Orthorhombic PtAlIn3Ga from first principles

PtAlIn3Ga was modelled from PtAl4Si (P4/mmm; itself a constructed crystal) by replacing Si by Ga, then replacing 75% of the Al by In in an ordered pattern.

How was it computed?
The DFT code relaxed the cell in r2SCAN, with the DFT code's soft PAW datasets, plane waves to 500 eV, Gaussian smearing of 0.1 eV. A copy was also relaxed with PBEsol and the machine-learned potential MACE-MPA-0.

Computing times, on virtual CPUs of a shared AMD EPYC server
Method | k-points | One run
r2SCAN | 6×6×6 | 3.2 min on 1 CPU
PBEsol | 6×6×6 | 2.1 min on 1 CPU
MACE-MPA-0 | n/a | under 1 s on 1 CPU
One run is the wall time to compute the 12-atom cell from scratch, at fixed geometry with those k-points, plus any analysis of its bands, orbitals and charges, which differs between methods.

The density of states is a broadened average over interpolated bands, and can be 20% or more from the value at the Fermi level itself.

Where are the atoms?
data_PtAlIn3Ga
_symmetry_space_group_name_H-M 'I212121'
_symmetry_Int_Tables_number 24
_cell_length_a 6.331
_cell_length_b 6.356
_cell_length_c 12.945
_cell_angle_alpha 90
_cell_angle_beta 90
_cell_angle_gamma 90
loop_
_atom_site_label
_atom_site_fract_x
_atom_site_fract_y
_atom_site_fract_z
In1 0 0.25 0.6295
In2 0 0.25 0.1172
In3 0 0.25 0.8781
Al1 0 0.25 0.3936
Ga1 0.2215 0 0.25
Pt1 0.25 0.5204 0

What does the calculation predict?
Property | r2SCAN | PBEsol | MACE-MPA-0
Formation energy (eV/atom) | −0.333 | −0.261 | −0.258
Volume per atom (Å³) | 21.71 | 21.47 | 22.53
Bulk modulus (GPa) | 75 | 74 | 59
Density of states within 0.4 eV of E_F (states/eV per atom) | 0.30 | 0.33 | n/a
Shear modulus (GPa) | 25 | 24 | 20
Debye temperature from elasticity (K) | 211 | 205 | 190

It has no band gap in r2SCAN.

What is known of its stability?
At 0 K, PBEsol finds no imaginary vibration at the zone centre. Its r2SCAN energy of mixing from PtAl4Ga and PtIn4Ga in the P4/mmm structure is +39 meV/atom.